Relaxed point defects in BaSm5Al3Si9ON20 (P1)

Each is one defect in a periodic cell, named by the atoms that it adds and removes. Nearby atoms may have rearranged, and its site needn't be the most stable one. Unless it was free, the lattice is the bulk crystal's, which may come from another functional.

One N vacancy (Al6Ba2N39O2Si18Sm10, atomic moments summing to 0.4 μB), relaxed in HSE06:
77
Lattice="0.0232 4.7631 -8.2443 6.0986 -9.5139 -0.0011 -6.1661 -4.7451 -8.2446" pbc="T T T"
N -1.312 -6.946 -15.258
N -4.617 -3.033 -14.736
Si -0.117 -6.42 -14.185
N -0.507 -4.756 -13.77
Sm -3.122 -4.707 -13.691
N -4.82 -0.107 -13.579
Al -4.596 -1.911 -13.287
Si -1.549 -1.834 -13.211
Si 0.012 -9.019 -12.645
N -0.098 -7.216 -12.561
N -2.995 -2.375 -12.492
N -3.012 -7.029 -12.317
N -0.073 -2.472 -12.221
Si -0.062 -4.264 -12.138
N 1.519 -4.737 -11.752
N -4.675 -4.711 -11.736
Si -1.555 -6.66 -11.495
Al 1.546 -6.558 -11.525
N -1.315 -4.971 -11.198
N 0.401 -9.514 -11.004
Sm -3.08 -0.014 -11
Si -0.023 -1.668 -10.612
Si -0.144 -11.179 -10.498
Sm -3.092 -3.548 -10.298
N -1.52 -7.656 -10.084
N -1.476 1.802 -10.096
N -1.595 -1.715 -10.013
Si 0.039 -8.318 -9.775
N 1.289 -7.186 -9.819
Si 0.084 1.168 -9.771
N 1.175 -2.192 -9.495
N -4.836 -2.046 -9.516
Al -1.567 -10.576 -8.454
N 2.951 -9.586 -8.27
N -0.007 -9.298 -8.268
Sm -3.135 -7.122 -8.258
O -3.074 -4.781 -8.273
O 3.024 -4.743 -8.277
Al -1.583 -1.042 -8.323
N 0.026 0.189 -8.269
Si 1.5 -10.472 -8.185
Sm 3.019 -7.136 -8.249
Ba -0.036 -4.738 -8.22
Si 1.515 -1.026 -8.24
N -1.294 -2.232 -6.951
Si -0.059 -8.336 -6.742
Si -0.026 1.158 -6.74
N 1.442 -11.184 -6.611
N -1.324 -7.184 -6.591
N 4.811 -7.191 -6.553
N 1.496 -1.663 -6.628
N 1.504 -7.749 -6.478
Sm 3.079 -3.549 -6.263
Sm -3.091 -3.572 -6.207
Si -0.083 -1.676 -5.925
Sm 3.011 -9.499 -5.499
N -0.495 -0.014 -5.518
N 1.319 -4.839 -5.337
Al 1.546 -6.65 -5.029
Si 4.57 -6.568 -4.939
N -1.515 -4.888 -4.802
N 4.621 -4.852 -4.821
Si 0.033 -4.272 -4.408
N -0.066 -2.48 -4.308
N 3.131 -7.053 -4.153
N -3.006 -2.341 -4.086
N 5.984 -7.222 -3.92
Si -0.095 0.489 -3.869
Si -1.563 -1.968 -3.265
Al 1.547 -1.78 -3.281
N 4.743 -9.79 -2.987
Sm 3.013 -4.575 -2.857
N 0.441 -4.784 -2.765
Sm 3.011 -8.327 -2.089
N 1.325 -2.476 -1.6
N 2.968 -4.97 -0.276
Ba 6.077 -9.454 -0.093

One N vacancy (Al6Ba2N39O2Si18Sm10, charge -1), relaxed in HSE06:
77
Lattice="0.0232 4.7631 -8.2443 6.0986 -9.5139 -0.0011 -6.1661 -4.7451 -8.2446" pbc="T T T"
N -1.328 -6.936 -15.281
N -4.636 -2.988 -14.751
Si -0.131 -6.43 -14.189
N -0.511 -4.764 -13.755
Sm -3.131 -4.694 -13.759
N -4.81 -0.096 -13.536
Al -4.612 -1.906 -13.281
Si -1.552 -1.839 -13.201
Si -0.005 -9.048 -12.607
N -0.113 -7.231 -12.558
N -3.002 -2.382 -12.494
N -3.01 -7.012 -12.324
N -0.066 -2.473 -12.213
Si -0.04 -4.273 -12.121
N -4.691 -4.709 -11.726
N 1.537 -4.733 -11.727
Si -1.556 -6.668 -11.49
Al 1.54 -6.558 -11.521
N -1.28 -4.985 -11.161
N 0.327 -9.597 -10.976
Sm -3.133 -0.044 -10.987
Si 0.006 -1.651 -10.61
Si -0.15 -11.408 -10.445
Sm -3.067 -3.548 -10.319
N -1.537 -7.676 -10.083
N -1.49 1.795 -10.109
N -1.562 -1.724 -10
Si 0.017 -8.37 -9.784
N 1.282 -7.247 -9.838
Si 0.073 1.177 -9.779
N 1.255 -2.106 -9.516
N -4.73 -2.005 -9.522
Al -1.626 -10.521 -8.454
Ba -6.087 -4.693 -8.409
N -0.016 -9.307 -8.253
Sm 3.013 -7.137 -8.259
O -3.166 -4.761 -8.284
Ba 0.109 -4.663 -8.32
O 2.977 -4.722 -8.28
Al -1.581 -1.036 -8.315
N 2.968 -0.082 -8.33
N 0.02 0.202 -8.271
Si 1.517 -10.46 -8.172
N 2.967 -9.569 -8.239
Sm -3.134 -7.107 -8.248
Si 1.521 -0.979 -8.212
N -1.29 -2.249 -6.964
Si -0.066 -8.344 -6.736
Si -0.036 1.177 -6.748
N 1.432 -11.189 -6.606
N -1.337 -7.197 -6.577
N 4.794 -7.183 -6.588
N 1.484 -1.68 -6.629
N 1.494 -7.751 -6.482
Sm -3.095 -3.578 -6.203
Sm 3.097 -3.559 -6.25
Si -0.091 -1.678 -5.932
N -0.486 -0.013 -5.538
Sm 3.011 -9.488 -5.442
N 1.312 -4.846 -5.348
Al 1.545 -6.654 -5.036
Si 4.574 -6.565 -4.968
N -1.525 -4.896 -4.791
N 4.605 -4.853 -4.828
Si 0.026 -4.275 -4.422
N -0.076 -2.489 -4.321
N 3.138 -7.069 -4.186
N -3.034 -2.378 -4.095
N 5.991 -7.221 -4.005
Si -0.11 0.496 -3.868
Si -1.587 -1.997 -3.294
Al 1.546 -1.778 -3.293
N 4.701 -9.827 -3.072
N 0.441 -4.765 -2.778
Sm 2.996 -4.621 -2.811
Sm 3.24 -8.208 -2.045
N 1.314 -2.467 -1.604

One N vacancy (Al6Ba2N39O2Si18Sm10, charge -2, atomic moments summing to 0.4 μB), loosely relaxed in HSE06:
77
Lattice="0.0232 4.7631 -8.2443 6.0986 -9.5139 -0.0011 -6.1661 -4.7451 -8.2446" pbc="T T T"
N -1.179 -7.049 -15.18
N -4.679 -2.951 -14.758
Si -0.058 -6.422 -14.123
Sm -3.165 -4.686 -13.811
N -0.528 -4.768 -13.741
N -4.805 -0.063 -13.523
Al -4.618 -1.881 -13.285
Si -1.557 -1.826 -13.224
Si 0.008 -9.004 -12.593
N -0.069 -7.203 -12.499
N -3.011 -2.356 -12.511
N -2.993 -7.011 -12.31
N -0.101 -2.454 -12.231
Si -0.067 -4.247 -12.114
N -4.657 -4.698 -11.772
N 1.507 -4.721 -11.735
Si -1.55 -6.647 -11.473
Al 1.554 -6.534 -11.495
N -1.289 -4.963 -11.136
N 0.384 -9.541 -10.959
Sm -3.097 0.013 -11.018
Si -0.045 -1.629 -10.62
Si -0.153 -11.205 -10.468
Sm -3.08 -3.532 -10.318
N -1.52 1.838 -10.209
N -1.512 -7.65 -10.067
N -1.619 -1.67 -10.035
N 1.298 -7.22 -9.811
Si 0.018 1.206 -9.76
Si 0.032 -8.343 -9.736
N 1.153 -2.235 -9.59
N -4.866 -2.103 -9.48
Al -1.677 -10.819 -8.432
N 2.889 -9.602 -8.342
Sm -3.174 -7.161 -8.268
Sm 3.105 -7.225 -8.254
Ba 0.106 -4.858 -8.291
O 2.898 -4.908 -8.287
Ba -6.066 -4.697 -8.289
O -3.204 -4.742 -8.285
Si 2.092 -1.566 -8.299
Al -1.584 -0.962 -8.342
N -0.288 0.426 -8.27
Si 1.462 -10.482 -8.177
N -0.017 -9.335 -8.249
N -1.299 -2.193 -6.992
Si -0.092 1.218 -6.777
Si -0.073 -8.368 -6.737
N 1.487 -11.145 -6.574
N -1.345 -7.207 -6.594
N 1.53 -1.727 -6.641
N 1.485 -7.762 -6.464
N 4.765 -7.122 -6.472
Sm 3.105 -3.565 -6.354
Sm -3.054 -3.543 -6.235
Si -0.055 -1.648 -6.001
N -0.466 0.008 -5.55
Sm 3.008 -9.477 -5.428
N 1.32 -4.838 -5.336
Al 1.538 -6.646 -5.024
Si 4.544 -6.532 -4.874
N -1.515 -4.875 -4.828
N 4.617 -4.826 -4.741
Si 0.035 -4.252 -4.423
N -0.067 -2.457 -4.363
N 3.103 -7.028 -4.114
N -3.023 -2.275 -4.144
N 5.985 -7.215 -3.902
Si -0.075 0.499 -3.906
Si -1.564 -1.931 -3.341
Al 1.552 -1.769 -3.313
N 4.762 -9.766 -3.032
N 0.416 -4.749 -2.766
Sm 2.984 -4.57 -2.825
Sm 3.095 -8.29 -1.997
N 1.288 -2.452 -1.628
N 3.022 -4.855 -0.162

One N vacancy (Al6Ba2N39O2Si18Sm10, charge -3), loosely relaxed in HSE06:
77
Lattice="0.0232 4.7631 -8.2443 6.0986 -9.5139 -0.0011 -6.1661 -4.7451 -8.2446" pbc="T T T"
N -1.184 -7.032 -15.179
N -4.688 -2.933 -14.754
Si -0.061 -6.424 -14.119
Sm -3.164 -4.693 -13.86
N -0.523 -4.765 -13.733
N -4.794 -0.063 -13.496
Al -4.63 -1.883 -13.273
Si -1.565 -1.83 -13.218
Si 0.006 -9.02 -12.57
N -0.071 -7.209 -12.494
N -3.016 -2.36 -12.505
N -2.982 -6.977 -12.323
N -0.101 -2.454 -12.225
Si -0.055 -4.249 -12.107
N -4.679 -4.698 -11.743
N 1.519 -4.721 -11.734
Si -1.546 -6.646 -11.468
Al 1.554 -6.535 -11.493
N -1.261 -4.967 -11.113
Sm -3.135 -0.01 -11.003
N 0.364 -9.578 -10.946
Si -0.039 -1.624 -10.615
Si -0.182 -11.319 -10.419
Sm -3.07 -3.535 -10.319
N -1.526 1.84 -10.209
N -1.519 -7.655 -10.064
N -1.611 -1.675 -10.023
N 1.294 -7.244 -9.819
Si 0.013 1.207 -9.766
Si 0.022 -8.37 -9.744
N 1.178 -2.199 -9.59
N -4.783 -2.057 -9.495
Al -1.696 -10.807 -8.446
Ba -6.065 -4.666 -8.391
N 2.909 -9.583 -8.297
Sm -3.186 -7.155 -8.263
Sm 3.104 -7.208 -8.264
O 2.895 -4.897 -8.273
Ba 0.148 -4.832 -8.336
O -3.191 -4.74 -8.286
Si 2.107 -1.552 -8.281
Al -1.577 -0.96 -8.333
N 3.039 -0.059 -8.267
N -0.278 0.425 -8.274
Si 1.48 -10.469 -8.168
N -0.013 -9.338 -8.243
N -1.295 -2.206 -6.995
Si -0.092 1.223 -6.781
Si -0.08 -8.369 -6.739
N 1.485 -11.145 -6.569
N -1.357 -7.215 -6.587
N 1.525 -1.756 -6.634
N 1.471 -7.748 -6.48
N 4.757 -7.126 -6.487
Sm 3.12 -3.568 -6.355
Sm -3.069 -3.546 -6.234
Si -0.058 -1.656 -6.001
N -0.455 0.003 -5.561
Sm 3.01 -9.463 -5.418
N 1.311 -4.837 -5.342
Al 1.528 -6.641 -5.04
Si 4.544 -6.53 -4.887
N -1.523 -4.88 -4.827
N 4.614 -4.827 -4.746
Si 0.027 -4.255 -4.428
N -0.074 -2.463 -4.365
N 3.094 -7.045 -4.162
N -3.037 -2.296 -4.15
N 5.97 -7.218 -3.928
Si -0.089 0.499 -3.902
Si -1.58 -1.945 -3.353
Al 1.557 -1.772 -3.321
N 4.728 -9.782 -3.077
N 0.402 -4.746 -2.771
Sm 2.969 -4.596 -2.805
Sm 3.182 -8.196 -2.019
N 1.289 -2.46 -1.636

One interstitial H atom (Al6Ba2HN40O2Si18Sm10, charge +1), loosely relaxed in r2SCAN:
79
Lattice="0.0232 4.7631 -8.2443 6.0986 -9.5139 -0.0011 -6.1661 -4.7451 -8.2446" pbc="T T T"
Ba -6.098 0.009 -16.447
N -1.357 -6.976 -15.156
N -4.649 -2.965 -14.773
Si -0.136 -6.421 -14.142
N -0.54 -4.75 -13.756
Sm -3.133 -4.678 -13.796
N -4.887 -0.083 -13.615
Al -4.609 -1.88 -13.315
Si -1.556 -1.814 -13.221
Si -0.025 -8.999 -12.644
N -0.097 -7.204 -12.517
N -3.011 -2.33 -12.502
N -2.969 -6.949 -12.284
N -0.068 -2.455 -12.232
Si -0.062 -4.244 -12.136
N -4.628 -4.732 -11.798
N 1.509 -4.739 -11.789
Al 1.548 -6.547 -11.518
Si -1.476 -6.628 -11.404
N -1.267 -4.959 -11.124
N 0.392 -9.515 -11.009
Sm -3.068 -0.008 -11.011
Si -0.053 -11.173 -10.609
Si 0.002 -1.644 -10.626
Sm -3.1 -3.546 -10.311
N -1.532 -7.696 -10.068
N -1.488 1.802 -10.096
N -1.552 -1.738 -10.004
Si 0.031 -8.34 -9.751
N 1.253 -7.181 -9.821
Si 0.074 1.183 -9.77
N 1.297 -2.065 -9.554
N -4.897 -2.107 -9.516
Al -1.63 -10.571 -8.299
N 2.911 -9.632 -8.317
N -0.043 -9.332 -8.257
Sm 3.003 -7.178 -8.27
Sm -3.142 -7.115 -8.263
O -3.102 -4.752 -8.268
O 3.019 -4.797 -8.332
Al -1.599 -1.047 -8.33
N 2.97 -0.114 -8.298
N 0.003 0.198 -8.269
Si 1.459 -10.514 -8.19
Ba -0.11 -4.789 -8.229
Si 1.503 -0.984 -8.196
N -1.323 -2.213 -6.948
Si -0.043 1.19 -6.757
Si -0.079 -8.345 -6.747
N 1.405 -11.205 -6.609
N -1.334 -7.176 -6.595
N 4.811 -7.141 -6.587
N 1.462 -1.709 -6.63
N 1.481 -7.761 -6.511
Sm 2.996 -3.628 -6.443
Sm -3.095 -3.559 -6.205
Si -0.107 -1.673 -5.925
Sm 2.996 -9.498 -5.514
N -0.493 0.003 -5.537
N 1.288 -4.843 -5.383
Al 1.526 -6.652 -5.077
Si 4.548 -6.554 -4.968
N -1.518 -4.87 -4.807
N 4.56 -4.823 -4.778
Si 0.033 -4.258 -4.424
H 3.459 -3.174 -4.27
N -0.061 -2.469 -4.308
N 3.108 -7.087 -4.235
N -2.996 -2.309 -4.068
N 6.038 -7.221 -3.979
Si -0.049 0.49 -3.905
Al 1.511 -1.782 -3.266
Si -1.55 -1.945 -3.247
N 4.827 -9.771 -2.95
N 0.441 -4.755 -2.78
Sm 3.021 -4.931 -2.645
Sm 3.036 -8.382 -2.108
N 4.558 -6.542 -1.725
N 1.279 -2.424 -1.579

One interstitial H atom (Al6Ba2HN40O2Si18Sm10, charge -1), loosely relaxed in r2SCAN:
79
Lattice="0.0232 4.7631 -8.2443 6.0986 -9.5139 -0.0011 -6.1661 -4.7451 -8.2446" pbc="T T T"
N -1.316 -6.962 -15.211
N -4.641 -3 -14.74
Si -0.126 -6.406 -14.164
N -0.525 -4.743 -13.768
Sm -3.113 -4.688 -13.682
N -4.844 -0.084 -13.639
Al -4.59 -1.881 -13.314
Si -1.549 -1.805 -13.212
Si 0.011 -9 -12.675
N -0.095 -7.21 -12.551
N -3.002 -2.322 -12.488
N -3.02 -7.038 -12.296
N -0.058 -2.455 -12.225
Si -0.08 -4.252 -12.136
N 1.498 -4.728 -11.775
N -4.646 -4.712 -11.738
Si -1.568 -6.673 -11.479
Al 1.543 -6.54 -11.539
N -1.318 -4.979 -11.19
N 0.421 -9.503 -11.032
Sm -3.048 0.028 -11.034
Si -0.086 -11.146 -10.643
Si 0.011 -1.636 -10.619
Sm 3.035 -3.562 -10.303
Sm -3.092 -3.529 -10.202
N -1.516 -7.694 -10.093
N -1.475 1.823 -10.093
N -1.555 -1.702 -10.047
Si 0.044 -8.338 -9.757
N 1.273 -7.178 -9.842
Si 0.079 1.183 -9.749
N 1.113 -11.661 -9.555
N 1.246 -2.104 -9.51
Al -1.621 -10.537 -8.34
N 2.926 -9.56 -8.33
N -0.058 -9.312 -8.275
Sm 3.001 -7.146 -8.268
O -2.923 -4.887 -8.267
O 3.146 -4.74 -8.261
Al -1.692 -1.174 -8.319
N 2.967 -0.115 -8.345
N 0.012 0.185 -8.263
Si 1.619 -10.674 -8.209
Sm -3.127 -7.179 -8.244
Ba -0.098 -4.821 -8.159
Ba 6.03 -4.788 -8.22
H -3.164 -2.432 -8.249
Si 1.509 -0.979 -8.191
N -1.201 -2.268 -6.931
Si -0.075 -8.353 -6.774
Si -0.031 1.156 -6.757
N 1.424 -11.177 -6.569
N -1.316 -7.167 -6.58
N 4.82 -7.179 -6.601
N 1.518 -1.646 -6.592
N 1.474 -7.737 -6.524
Sm -3.09 -3.517 -6.315
Sm 3.061 -3.535 -6.215
Si -0.049 -1.664 -5.895
Sm 2.995 -9.456 -5.496
N -0.494 -0.006 -5.514
N 1.286 -4.851 -5.367
Al 1.523 -6.654 -5.074
Si 4.569 -6.581 -4.986
N -1.509 -4.858 -4.806
N 4.623 -4.87 -4.815
Si 0.037 -4.247 -4.411
N 3.117 -7.112 -4.271
N -0.042 -2.456 -4.281
N -2.983 -2.292 -4.08
N 6.034 -7.22 -3.995
Si -0.052 0.499 -3.882
Si -1.544 -1.926 -3.247
Al 1.565 -1.775 -3.246
N 4.805 -9.746 -2.938
Sm 3.056 -4.754 -2.759
N 0.46 -4.745 -2.77
N 4.519 -6.476 -1.787
N 1.278 -2.415 -1.554

One interstitial H atom (Al6Ba2HN40O2Si18Sm10, charge +1), loosely relaxed in HSE06:
79
Lattice="0.0232 4.7631 -8.2443 6.0986 -9.5139 -0.0011 -6.1661 -4.7451 -8.2446" pbc="T T T"
Ba -6.092 0.008 -16.438
N -1.358 -6.982 -15.155
N -4.644 -2.97 -14.771
Si -0.137 -6.419 -14.144
Sm -3.145 -4.673 -13.791
N -0.547 -4.75 -13.755
N -4.884 -0.078 -13.615
Al -4.606 -1.88 -13.313
Si -1.554 -1.818 -13.216
Si -0.025 -9.001 -12.642
N -0.101 -7.203 -12.518
N -3.009 -2.34 -12.499
N -2.965 -6.948 -12.287
N -0.069 -2.455 -12.23
Si -0.063 -4.245 -12.137
N -4.625 -4.729 -11.804
N 1.512 -4.736 -11.793
Al 1.551 -6.546 -11.518
Si -1.474 -6.625 -11.405
N -1.268 -4.955 -11.123
N 0.401 -9.515 -11.008
Sm -3.054 -0.009 -11.008
Si -0.052 -11.17 -10.609
Si 0.002 -1.64 -10.626
Sm -3.096 -3.545 -10.318
N -1.533 -7.701 -10.073
N -1.49 1.796 -10.101
N -1.557 -1.734 -10.01
Si 0.034 -8.339 -9.754
N 1.259 -7.183 -9.818
Si 0.075 1.183 -9.773
N 1.299 -2.064 -9.557
N -4.896 -2.109 -9.516
Al -1.632 -10.572 -8.298
N 2.908 -9.624 -8.325
N -0.041 -9.33 -8.257
Sm 2.997 -7.183 -8.27
Sm -3.148 -7.125 -8.265
O -3.11 -4.754 -8.271
O 3.009 -4.789 -8.327
Al -1.602 -1.045 -8.33
N 2.969 -0.109 -8.307
N 0.007 0.2 -8.269
Si 1.456 -10.508 -8.193
Ba -0.127 -4.794 -8.227
Si 1.501 -0.979 -8.198
N -1.326 -2.216 -6.948
Si -0.042 1.189 -6.755
Si -0.08 -8.345 -6.744
N 1.406 -11.199 -6.609
N -1.335 -7.176 -6.594
N 4.812 -7.141 -6.585
N 1.465 -1.704 -6.631
N 1.483 -7.766 -6.51
Sm 2.995 -3.627 -6.445
Sm -3.094 -3.554 -6.198
Si -0.107 -1.672 -5.928
Sm 2.983 -9.493 -5.507
N -0.5 0.002 -5.539
N 1.292 -4.839 -5.385
Al 1.53 -6.652 -5.076
Si 4.551 -6.558 -4.963
N -1.521 -4.872 -4.802
N 4.558 -4.827 -4.771
Si 0.034 -4.26 -4.423
H 3.454 -3.172 -4.272
N -0.064 -2.469 -4.31
N 3.111 -7.095 -4.229
N -2.993 -2.309 -4.075
N 6.035 -7.223 -3.978
Si -0.051 0.488 -3.908
Si -1.548 -1.947 -3.251
Al 1.514 -1.782 -3.265
N 4.823 -9.77 -2.952
N 0.451 -4.754 -2.781
Sm 3.034 -4.941 -2.637
Sm 3.041 -8.381 -2.111
N 4.555 -6.54 -1.728
N 1.283 -2.426 -1.575

One interstitial H atom (Al6Ba2HN40O2Si18Sm10, charge -1), loosely relaxed in HSE06:
79
Lattice="0.0232 4.7631 -8.2443 6.0986 -9.5139 -0.0011 -6.1661 -4.7451 -8.2446" pbc="T T T"
N -1.32 -6.966 -15.209
N -4.633 -3.002 -14.739
Si -0.131 -6.403 -14.164
N -0.533 -4.74 -13.767
Sm -3.126 -4.68 -13.671
N -4.844 -0.078 -13.643
Al -4.583 -1.878 -13.313
Si -1.546 -1.807 -13.205
Si 0.012 -9 -12.673
N -0.1 -7.209 -12.551
N -2.998 -2.328 -12.483
N -3.018 -7.037 -12.304
N -0.06 -2.455 -12.222
Si -0.082 -4.254 -12.135
N 1.502 -4.723 -11.778
N -4.643 -4.708 -11.744
Si -1.567 -6.673 -11.483
Al 1.544 -6.54 -11.536
N -1.321 -4.978 -11.189
N 0.428 -9.503 -11.033
Sm -3.032 0.026 -11.034
Si -0.088 -11.143 -10.647
Si 0.013 -1.634 -10.616
Sm 3.04 -3.56 -10.306
Sm -3.087 -3.52 -10.201
N -1.519 -7.702 -10.101
N -1.476 1.815 -10.099
N -1.557 -1.696 -10.049
Si 0.044 -8.34 -9.756
N 1.276 -7.181 -9.835
Si 0.083 1.182 -9.751
N 1.111 -11.67 -9.563
N 1.25 -2.106 -9.512
N 2.965 -0.106 -8.356
Al -1.621 -10.533 -8.34
N 2.923 -9.568 -8.338
N -0.055 -9.313 -8.275
Sm 2.989 -7.16 -8.268
O -2.945 -4.88 -8.266
O 3.132 -4.736 -8.262
Al -1.686 -1.172 -8.317
N 0.018 0.187 -8.264
Si 1.621 -10.686 -8.217
Sm -3.132 -7.173 -8.244
Ba 6.011 -4.797 -8.218
H -3.166 -2.44 -8.249
Si 1.51 -0.973 -8.196
Ba -0.096 -4.824 -8.149
N -1.203 -2.273 -6.926
Si -0.073 -8.355 -6.776
Si -0.026 1.157 -6.756
N 1.421 -11.174 -6.572
N -1.311 -7.165 -6.577
N 4.824 -7.178 -6.604
N 1.52 -1.638 -6.594
N 1.48 -7.745 -6.522
Sm -3.097 -3.502 -6.313
Sm 3.061 -3.529 -6.209
Si -0.047 -1.663 -5.896
Sm 2.981 -9.449 -5.487
N -0.5 -0.006 -5.517
N 1.29 -4.846 -5.37
Al 1.527 -6.654 -5.074
Si 4.569 -6.586 -4.985
N -1.508 -4.859 -4.797
N 4.622 -4.873 -4.81
Si 0.041 -4.248 -4.409
N 3.12 -7.121 -4.267
N -0.044 -2.456 -4.281
N -2.982 -2.291 -4.084
N 6.032 -7.222 -3.998
Si -0.054 0.495 -3.885
Si -1.541 -1.927 -3.25
Al 1.568 -1.774 -3.243
N 4.801 -9.746 -2.939
Sm 3.068 -4.755 -2.755
N 0.471 -4.746 -2.77
N 4.515 -6.471 -1.792
N 1.284 -2.418 -1.548

One interstitial H atom (Al6Ba2HN40O2Si18Sm10, atomic moments summing to 0.7 μB), relaxed in HSE06:
79
Lattice="0.0232 4.7631 -8.2443 6.0986 -9.5139 -0.0011 -6.1661 -4.7451 -8.2446" pbc="T T T"
N -1.334 -6.968 -15.199
N -4.63 -2.999 -14.754
Si -0.135 -6.418 -14.158
N -0.528 -4.748 -13.769
Sm -3.131 -4.703 -13.719
N -4.837 -0.09 -13.617
Al -4.585 -1.896 -13.311
Si -1.542 -1.822 -13.209
Si 0.008 -9.012 -12.66
N -0.098 -7.22 -12.546
N -2.994 -2.353 -12.494
N -3.017 -7.057 -12.307
N -0.062 -2.467 -12.226
Si -0.077 -4.264 -12.135
N -4.641 -4.723 -11.764
N 1.503 -4.733 -11.769
Si -1.569 -6.688 -11.485
Al 1.543 -6.547 -11.525
N -1.32 -4.992 -11.191
N 0.426 -9.512 -11.022
Sm -3.045 0.004 -11.013
Si -0.068 -11.159 -10.633
Si 0.017 -1.643 -10.623
Sm -3.079 -3.554 -10.303
N -1.52 -7.705 -10.089
N -1.482 1.8 -10.097
N -1.555 -1.703 -10.036
Si 0.045 -8.335 -9.767
N 1.289 -7.197 -9.825
Si 0.086 1.183 -9.763
N 1.157 -11.636 -9.525
N 1.255 -2.108 -9.517
Al -1.64 -10.55 -8.333
N -0.033 -9.323 -8.27
Sm -3.135 -7.146 -8.252
Sm 3.013 -7.126 -8.261
O -3.062 -4.792 -8.266
O 3.073 -4.764 -8.267
H -3.128 -2.361 -8.253
Al -1.592 -1.08 -8.329
N -3.183 -0.115 -8.326
N 2.965 -0.098 -8.336
N 0.016 0.189 -8.267
Si 1.467 -10.538 -8.201
Ba -0.061 -4.764 -8.169
Ba 6.113 -4.762 -8.2
Si 1.515 -0.984 -8.2
N -1.249 -2.254 -6.955
Si -0.069 -8.346 -6.759
Si -0.025 1.163 -6.754
N 1.415 -11.183 -6.598
N -1.309 -7.163 -6.591
N 4.827 -7.175 -6.599
N 1.496 -1.668 -6.61
N 1.494 -7.762 -6.524
Sm 3.061 -3.556 -6.203
Sm -3.082 -3.547 -6.217
Si -0.072 -1.673 -5.909
Sm 2.987 -9.463 -5.476
N -0.501 -0.011 -5.526
N 1.279 -4.86 -5.38
Al 1.534 -6.663 -5.075
Si 4.572 -6.593 -4.975
N -1.517 -4.873 -4.787
N 4.621 -4.882 -4.799
Si 0.038 -4.261 -4.412
N 3.123 -7.129 -4.259
N -0.059 -2.469 -4.295
N -2.988 -2.302 -4.079
N 6.042 -7.235 -3.987
Si -0.056 0.482 -3.891
Al 1.565 -1.79 -3.261
Si -1.543 -1.94 -3.248
N 4.801 -9.76 -2.945
N 0.47 -4.754 -2.773
Sm 3.071 -4.766 -2.755
Sm 3.031 -8.328 -2.068
N 4.535 -6.486 -1.777
N 1.288 -2.423 -1.559

One interstitial F atom (Al6Ba2FN40O2Si18Sm10, charge -1), loosely relaxed in r2SCAN:
79
Lattice="0.0232 4.7631 -8.2443 6.0986 -9.5139 -0.0011 -6.1661 -4.7451 -8.2446" pbc="T T T"
Ba -6.068 -0.049 -16.43
N -1.436 -6.879 -15.147
N -4.622 -3.004 -14.759
Si -0.154 -6.422 -14.172
Sm -3.096 -4.811 -13.786
N -0.514 -4.753 -13.766
N -4.841 -0.108 -13.618
Al -4.574 -1.905 -13.316
Si -1.535 -1.823 -13.226
Si -0.002 -9.02 -12.678
N -0.099 -7.227 -12.561
N -2.988 -2.311 -12.491
N -3.027 -7.076 -12.32
N -0.076 -2.47 -12.199
Si -0.081 -4.268 -12.144
N -4.647 -4.757 -11.799
N 1.483 -4.748 -11.735
Si -1.587 -6.696 -11.509
Al 1.539 -6.559 -11.542
N -1.354 -4.993 -11.229
N 0.411 -9.509 -11.035
Sm -3.072 0.056 -10.955
Si -0.06 -11.152 -10.633
Si -0.036 -1.661 -10.587
Sm -3.191 -3.547 -10.383
N -1.509 -7.669 -10.086
N -1.515 1.868 -10.05
N 1.329 -7.25 -9.872
N -1.582 -1.823 -9.944
Si 0.043 -8.327 -9.778
Si 0.033 1.211 -9.717
N -4.907 -2.083 -9.532
N 1.236 -2.135 -9.521
Ba -0.426 -4.535 -8.527
O 3.725 -4.677 -8.399
Al -1.667 -10.537 -8.347
N 2.9 -9.601 -8.333
N -0.041 -9.309 -8.272
Sm -3.131 -7.154 -8.26
O -3.112 -4.738 -8.295
Al -1.625 -1.031 -8.307
N 2.93 -0.108 -8.32
Si 1.453 -10.494 -8.2
Sm 2.952 -6.98 -8.208
Si 1.493 -1.009 -8.21
N -0.012 0.186 -8.249
F 1.564 -5.27 -7.445
N -1.346 -2.199 -6.93
Si -0.017 1.158 -6.753
Si -0.06 -8.341 -6.743
N 1.385 -11.235 -6.643
N -1.329 -7.195 -6.593
N 4.836 -7.194 -6.605
N 1.453 -1.744 -6.643
N 1.503 -7.826 -6.43
Sm 3.014 -3.691 -6.339
Sm -3.089 -3.573 -6.192
Si -0.102 -1.7 -5.917
Sm 3.019 -9.485 -5.49
N -0.471 -0.022 -5.543
Al 1.575 -6.705 -4.999
Si 4.597 -6.611 -4.988
N -1.437 -4.88 -4.858
N 1.527 -4.873 -4.921
N 4.626 -4.899 -4.836
N 3.188 -7.208 -4.264
Si 0.074 -4.278 -4.332
N -0.062 -2.485 -4.291
N -2.993 -2.328 -4.076
N 6.074 -7.242 -3.986
Si -0.049 0.473 -3.921
Al 1.557 -1.815 -3.281
Si -1.554 -1.938 -3.241
N 4.798 -9.765 -3.016
Sm 3.001 -4.746 -2.859
N 0.305 -4.756 -2.668
Sm 3.098 -8.342 -2.052
N 4.548 -6.463 -1.783
N 1.271 -2.43 -1.571
